Relaxed surfaces of Sc3B4Cl (P-6m2)

Miller indices refer to the conventional cell with roughly a = 3.2 Å, c = 10.8 Å. A slab's termination, or an adsorbate's site, needn't be the most stable one. Unless it was free, the lattice is the bulk crystal's, which may come from another functional.

A (0001) slab (4 B, 1 Cl and 3 Sc atoms), relaxed in r2SCAN with the first 3 atoms held:
8
Lattice="3.1985 0 0 -1.5993 2.77 0 0 0 23.6602" pbc="T T F"
Sc 0 0 10.835
B 1.599 0.923 12.632
B 0 1.847 12.587
Sc 0 0 7.371
B 1.599 0.923 9.07
B 0 1.847 9.07
Sc 0 0 14.286
Cl 0 1.847 16.015

A (11-22) slab (28 B, 7 Cl and 21 Sc atoms), relaxed in r2SCAN:
56
Lattice="5.54 0 0 0 11.2164 0 0 0 26.0277" pbc="T T F"
Sc 5.505 7.53 7.353
Cl 4.704 5.076 7.919
B 1.937 8.613 8.044
B 3.631 8.652 8.055
Sc 5.525 10.402 8.389
Sc 2.81 6.645 8.97
B 1.918 0.771 9.103
B 3.619 0.796 9.092
Sc 0.006 2.169 9.145
B 0.923 8.178 9.464
B 4.627 8.223 9.481
Cl 1.845 4.318 9.752
Sc 2.763 9.884 9.99
Sc 0.001 6.166 10.433
B 0.906 0.385 10.526
B 4.613 0.354 10.511
Sc 2.756 1.916 10.957
B 1.834 7.714 10.978
B 3.697 7.678 10.969
Cl 4.632 3.799 11.366
Sc 5.536 9.416 11.507
Sc 2.766 5.673 11.975
B 1.832 11.105 12.042
B 3.682 11.144 12.053
Sc 5.52 1.444 12.505
B 0.909 7.206 12.469
B 4.612 7.242 12.481
Cl 1.844 3.328 13.014
Sc 2.756 8.936 13.014
Sc 5.52 5.212 13.522
B 4.612 10.63 13.546
B 0.909 10.666 13.559
B 3.682 6.728 13.975
B 1.832 6.767 13.986
Sc 2.766 0.983 14.052
Sc 5.536 8.456 14.521
Cl 4.632 2.856 14.662
B 1.834 10.158 15.05
Sc 2.756 4.74 15.07
B 3.697 10.194 15.059
B 0.906 6.271 15.502
B 4.613 6.302 15.517
Sc 0.001 0.49 15.594
Sc 2.763 7.988 16.038
Cl 1.845 2.338 16.276
B 4.627 9.649 16.547
B 0.923 9.694 16.564
Sc 0.006 4.487 16.883
B 1.918 5.885 16.925
B 3.619 5.859 16.936
Sc 2.81 0.01 17.057
Sc 5.525 7.47 17.639
B 3.631 9.22 17.973
B 1.937 9.259 17.984
Cl 4.704 1.58 18.108
Sc 5.505 10.342 18.675

A (10-12) slab (20 B, 5 Cl and 15 Sc atoms), relaxed in r2SCAN with the first 13 atoms held:
40
Lattice="3.1985 0 0 0 12.0942 0 0 0 26.5728" pbc="T T F"
Cl 0 3.086 11.645
B 0 7.113 11.642
Sc 1.599 5.279 11.736
Sc 0 0.471 12.375
B 1.599 10.691 12.447
B 0 6.307 13.305
Sc 1.599 8.288 13.286
B 0 10.308 13.289
Cl 1.599 1.817 14.107
B 1.599 5.844 14.105
Sc 0 4.01 14.198
Sc 1.599 11.296 14.837
B 0 9.422 14.91
Sc 0 2.507 7.067
B 1.599 1.05 7.728
Sc 1.599 10.727 8.342
B 0 0.649 8.442
B 0 8.924 8.644
Cl 1.599 4.462 8.702
B 1.599 8.452 9.25
Sc 0 6.631 9.261
Sc 1.599 1.735 9.919
B 0 11.936 10.02
B 1.599 11.547 10.839
B 1.599 7.542 10.858
Sc 0 9.563 10.903
B 1.599 5.033 15.747
Sc 0 7.001 15.678
B 1.599 9.07 15.762
B 0 4.565 16.537
Cl 0 0.493 16.644
Sc 1.599 2.715 16.557
B 1.599 8.071 17.355
Sc 0 9.921 17.459
B 0 7.557 17.94
B 0 3.707 18.138
Sc 1.599 5.748 18.23
B 1.599 3.185 18.798
Sc 0 1.578 19.212
Cl 1.599 11.416 19.346

A (0001) slab (8 B, 2 Cl and 6 Sc atoms), relaxed in r2SCAN:
16
Lattice="3.1985 0 0 0 5.54 0 0 0 25.6507" pbc="T T F"
Cl 1.599 4.532 7.562
Sc 1.599 2.802 9.423
Sc 0 5.533 9.387
B 1.599 0.931 11.037
B 0 3.71 11.045
B 0 1.853 11.055
B 1.599 4.636 11.073
Sc 0 0.01 12.833
Sc 1.599 2.78 12.817
B 1.599 0.94 14.606
B 0 1.866 14.578
B 0 3.701 14.614
B 1.599 4.623 14.595
Sc 0 0.032 16.228
Sc 1.599 2.763 16.263
Cl 0 1.762 18.088

A (10-18) slab (36 B, 9 Cl and 27 Sc atoms), relaxed in r2SCAN with the first 35 atoms held:
72
Lattice="3.1985 0 0 0 24.6303 0 0 0 28.4239" pbc="T T F"
B 0 0.605 11.919
Sc 0 4.692 11.883
B 0 8.8 11.888
Cl 1.599 16.177 12.286
B 1.599 24.385 12.281
Sc 0 11.154 12.51
Sc 1.599 20.369 12.465
B 0 7.119 12.653
Sc 1.599 2.2 13.092
B 1.599 6.308 13.097
B 1.599 22.743 13.128
Cl 0 13.685 13.495
B 0 21.892 13.49
Sc 1.599 8.662 13.72
Sc 0 17.876 13.674
B 1.599 4.626 13.862
B 0 3.815 14.306
B 0 20.251 14.337
Sc 0 24.338 14.301
Cl 1.599 11.192 14.704
B 1.599 19.4 14.699
Sc 0 6.17 14.929
Sc 1.599 15.384 14.883
B 0 2.134 15.071
B 1.599 1.323 15.515
B 1.599 17.758 15.546
Sc 1.599 21.846 15.51
Cl 0 8.7 15.913
B 0 16.908 15.908
Sc 1.599 3.678 16.138
Sc 0 12.892 16.092
B 1.599 24.272 16.28
Sc 0 19.354 16.719
B 0 23.461 16.724
B 0 15.266 16.755
Cl 1.599 1.88 7.418
Sc 1.599 5.885 7.68
B 1.599 8.078 8.603
Sc 0 3.265 8.767
B 0 7.316 8.816
Cl 0 23.838 8.765
Sc 0 9.696 9.41
B 0 5.606 9.528
B 1.599 4.767 9.884
Sc 1.599 0.735 9.974
Cl 1.599 21.265 10.042
B 0 12.065 10.419
B 1.599 3.12 10.691
B 1.599 11.278 10.713
Sc 1.599 7.162 10.753
Sc 1.599 13.609 11.029
B 0 2.275 11.06
Sc 0 22.854 11.179
Cl 0 18.764 11.294
B 1.599 9.621 11.467
Cl 1.599 5.977 17.067
B 1.599 14.427 17.113
Sc 0 1.21 17.427
Sc 1.599 10.466 17.532
B 0 21.788 17.507
B 1.599 12.795 17.93
Sc 1.599 16.901 17.855
B 1.599 20.972 17.916
B 0 11.982 18.173
Sc 1.599 23.366 18.634
B 1.599 19.327 18.706
B 0 18.494 19.071
Sc 0 14.397 19.193
B 0 16.793 19.804
Sc 0 20.841 19.859
B 1.599 16.05 20.019
Sc 1.599 18.271 20.934

A (11-29) slab (44 B, 11 Cl and 33 Sc atoms), relaxed in r2SCAN with the first 42 atoms held:
88
Lattice="5.54 0 0 2.77 17.9652 0 0 0 28.6177" pbc="T T F"
Sc 5.54 6.433 11.757
Sc 2.77 0.564 11.916
B 3.693 2.795 12.231
B 4.617 8.763 12.203
B 6.463 8.79 12.24
Cl 7.387 14.775 12.235
B 1.847 2.822 12.267
Sc 5.54 11.022 12.554
Sc 2.77 5.152 12.714
Sc 2.77 17.248 12.873
B 0.923 1.514 13.188
B 4.617 1.541 13.224
B 1.847 7.482 13.16
B 3.693 7.509 13.197
Cl 4.617 13.494 13.192
Sc 2.77 9.74 13.511
Sc 5.54 3.871 13.671
Sc 5.54 15.966 13.83
B 3.693 0.233 14.145
B 4.617 6.2 14.117
Cl 7.387 12.213 14.149
B 1.847 0.26 14.181
B 6.463 6.228 14.154
Sc 5.54 8.459 14.469
Sc 2.77 2.589 14.628
Sc 2.77 14.685 14.787
B 1.847 4.919 15.074
B 3.693 4.946 15.111
Cl 4.617 10.931 15.106
B 3.693 16.916 15.102
B 7.387 16.944 15.138
Sc 2.77 7.178 15.426
Sc 5.54 1.308 15.585
Sc 5.54 13.404 15.744
B 4.617 3.638 16.031
B 0.923 3.665 16.068
Cl 1.847 9.65 16.063
B 6.463 15.635 16.059
B 4.617 15.662 16.095
Sc 5.54 5.896 16.383
Sc 2.77 0.027 16.542
Sc 2.77 12.123 16.701
Cl 1.832 4.148 7.125
Cl 4.611 2.308 8.327
Sc 2.734 6.158 8.263
Sc 5.585 4.493 9.014
Cl 1.865 0.895 9.419
B 4.685 6.649 9.516
B 6.433 6.675 9.577
Sc 5.54 8.911 9.794
Sc 2.788 3.173 9.924
B 3.71 5.379 10.342
B 1.856 5.408 10.388
B 4.758 11.079 10.396
B 6.339 11.076 10.401
Cl 7.389 17.514 10.456
Sc 2.778 7.719 10.843
Sc 5.544 1.842 10.871
Sc 2.786 12.172 10.942
B 0.933 4.068 11.257
B 4.619 4.107 11.305
B 1.865 10.01 11.272
B 3.679 10.028 11.305
Cl 4.619 16.208 11.448
B 1.85 2.386 16.996
B 3.692 2.382 16.987
B 3.698 14.392 17.019
B 7.382 14.412 17.054
Cl 4.622 8.151 17.156
Sc 2.762 4.642 17.396
Sc 2.772 16.753 17.437
B 0.928 1.131 17.942
B 4.61 1.133 17.941
B 4.635 13.184 17.982
B 6.452 13.169 17.956
Sc 5.549 3.4 18.373
Sc 5.543 15.486 18.417
Sc 5.56 11.084 18.471
B 6.471 17.815 18.848
B 1.99 12.127 18.884
B 3.571 12.132 18.878
B 4.609 17.816 18.851
Sc 2.767 2.082 19.338
Sc 2.765 14.309 19.456
B 3.639 16.576 19.684
B 7.441 16.583 19.689
Sc 5.542 0.817 20.22
Sc 5.536 17.151 20.98

A (11-28) slab (40 B, 10 Cl and 30 Sc atoms), relaxed in r2SCAN with the first 38 atoms held:
80
Lattice="5.54 0 0 0 16.7113 0 0 0 27.7798" pbc="T T F"
Sc 2.77 10.318 11.604
Sc 0 16.552 11.565
B 0.923 2.087 11.752
B 4.617 2.116 11.787
Sc 0 4.467 12.099
Cl 1.847 12.823 12.099
B 0.923 6.848 12.446
B 4.617 6.819 12.411
Sc 0 9.094 12.633
Sc 2.77 15.328 12.594
B 1.847 0.892 12.816
B 3.693 0.862 12.781
Sc 2.77 3.243 13.128
Cl 4.617 11.599 13.128
B 1.847 5.594 13.44
B 3.693 5.624 13.475
Sc 0 14.103 13.623
Sc 2.77 7.869 13.662
B 0.923 16.349 13.81
B 4.617 16.378 13.844
Sc 0 2.018 14.157
Cl 1.847 10.374 14.157
B 0.923 4.399 14.504
B 4.617 4.37 14.469
Sc 0 6.645 14.691
Sc 2.77 12.879 14.652
B 3.693 15.125 14.838
B 1.847 15.154 14.873
Sc 2.77 0.794 15.186
Cl 4.617 9.15 15.186
B 1.847 3.145 15.498
B 3.693 3.175 15.533
Sc 2.77 5.42 15.719
Sc 0 11.655 15.681
B 0.923 13.9 15.867
B 4.617 13.93 15.902
Cl 1.847 7.925 16.214
Sc 0 16.281 16.214
Sc 0.002 5.058 7.617
Sc 2.769 3.478 8.462
B 1.901 5.709 8.876
B 3.639 5.711 8.879
Sc 2.766 7.987 8.979
Sc 0.011 2.274 9.413
B 1.991 10.195 9.427
B 3.572 10.19 9.433
B 0.932 4.524 9.782
B 4.608 4.519 9.779
Sc 0.022 11.263 9.791
Sc 0.005 6.868 10.081
B 0.913 9.206 10.414
B 4.635 9.189 10.387
Sc 2.762 1.022 10.462
B 1.846 3.291 10.756
B 3.697 3.297 10.764
Cl 4.63 14.254 10.921
Sc 2.772 5.659 11.134
B 1.843 8.014 11.384
B 3.699 8.037 11.419
B 4.621 1.922 16.532
B 0.931 1.964 16.577
Sc 0.004 4.208 16.827
B 1.865 12.739 16.904
B 3.679 12.719 16.871
Cl 4.619 6.535 17.116
Sc 2.778 15.052 17.201
Sc 2.787 10.6 17.353
B 1.856 0.676 17.524
B 3.71 0.707 17.567
B 0.799 11.723 17.834
B 4.758 11.721 17.839
Sc 2.788 2.932 17.856
Cl 1.867 5.245 18.223
Sc 0 13.919 18.315
B 0.891 16.168 18.406
B 4.685 16.196 18.464
Sc 0.044 1.667 18.841
Cl 4.614 3.895 19.396
Sc 2.734 0.051 19.684
Cl 1.834 2.124 20.707
